Relaxed point defects in CuMg2AlSe4 (I-4)

Each is one defect in a periodic cell, named by the atoms that it adds and removes. Nearby atoms may have rearranged, and its site needn't be the most stable one. Unless it was free, the lattice is the bulk crystal's, which may come from another functional.

One Cu vacancy (Al12Cu11Mg24Se48, charge -1), relaxed in r2SCAN+rVV10:
95
Lattice="-8.6302 -8.6302 -5.7082 8.6302 -8.6302 -5.7082 5.7535 -5.7535 11.4164" pbc="T T T"
Mg -0.026 -14.435 -8.596
Se -1.555 -12.927 -7.15
Se 1.585 -15.845 -7.146
Se 4.198 -12.914 -7.132
Mg 5.798 -11.461 -5.75
Mg 0.009 -17.26 -5.728
Cu -2.873 -14.377 -5.709
Cu 2.88 -14.383 -5.71
Mg -5.79 -11.467 -5.673
Mg 0.007 -11.511 -5.72
Cu -2.889 -8.633 -5.707
Se -1.407 -15.695 -4.278
Se 4.348 -15.684 -4.27
Se 1.423 -13.068 -4.272
Se 7.176 -13.051 -4.273
Se -7.193 -9.874 -4.311
Se -1.407 -9.942 -4.281
Se 4.352 -9.937 -4.272
Se 7.212 -7.386 -4.306
Se -4.338 -7.317 -4.27
Se 1.425 -7.317 -4.279
Mg 2.898 -17.268 -2.851
Al 0.007 -14.384 -2.854
Al 5.772 -14.37 -2.857
Mg -2.875 -11.506 -2.854
Mg 2.896 -11.497 -2.863
Mg 8.672 -11.449 -2.891
Al -5.765 -8.673 -2.876
Al 0.005 -8.625 -2.858
Al 5.78 -8.585 -2.872
Mg -2.884 -5.749 -2.863
Mg 2.885 -5.738 -2.853
Se 4.454 -18.727 -1.439
Se 1.319 -15.804 -1.436
Se 7.07 -15.795 -1.425
Se -1.306 -12.969 -1.432
Se 4.447 -12.966 -1.427
Se -4.423 -10.046 -1.424
Se 1.315 -10.047 -1.437
Se 7.062 -10.043 -1.436
Se -1.302 -7.203 -1.437
Se 4.435 -7.208 -1.425
Se 1.321 -4.286 -1.442
Mg 2.933 -20.177 0.037
Cu 5.758 -17.27 0.006
Mg -2.873 -14.384 0.017
Mg 2.879 -14.384 0.005
Mg 8.645 -14.376 -0.001
Cu -5.746 -11.507 0.005
Cu 0.003 -11.502 0.004
Cu 5.758 -11.495 0.002
Mg -2.869 -8.62 -0.003
Mg 2.876 -8.625 0
Cu 0.005 -5.734 0
Se 1.478 -18.576 1.419
Se 7.222 -18.585 1.436
Se 4.298 -15.95 1.435
Se 10.053 -15.94 1.439
Se -4.283 -12.808 1.437
Se 1.46 -12.823 1.436
Se 7.222 -12.813 1.433
Se -1.452 -10.176 1.425
Se 4.288 -10.194 1.439
Se 10.051 -10.189 1.432
Se 1.461 -7.06 1.437
Se 4.294 -4.435 1.428
Al 8.638 -17.27 2.847
Al 2.871 -17.261 2.858
Mg -0.048 -14.351 2.886
Mg 5.762 -14.384 2.851
Mg 11.569 -14.42 2.885
Al -2.825 -11.527 2.872
Al 2.87 -11.509 2.859
Al 8.653 -11.513 2.858
Mg 0.006 -8.63 2.861
Mg 5.76 -8.628 2.854
Al 2.882 -5.742 2.854
Se 1.556 -15.845 4.269
Se 7.33 -15.842 4.273
Se -1.624 -12.957 4.306
Se 4.192 -12.929 4.274
Se 9.969 -12.924 4.272
Se 1.566 -10.095 4.286
Se 7.329 -10.092 4.271
Se 4.192 -7.165 4.274
Se 1.567 -4.325 4.268
Cu 8.648 -14.378 5.706
Mg -0.035 -11.551 5.671
Mg 5.757 -11.507 5.705
Cu 2.876 -8.628 5.714
Cu 8.632 -8.63 5.715
Se 4.34 -9.951 7.131
Se 7.171 -7.327 7.144
Al 5.718 -8.612 8.581
Se 4.517 -7.182 10.014
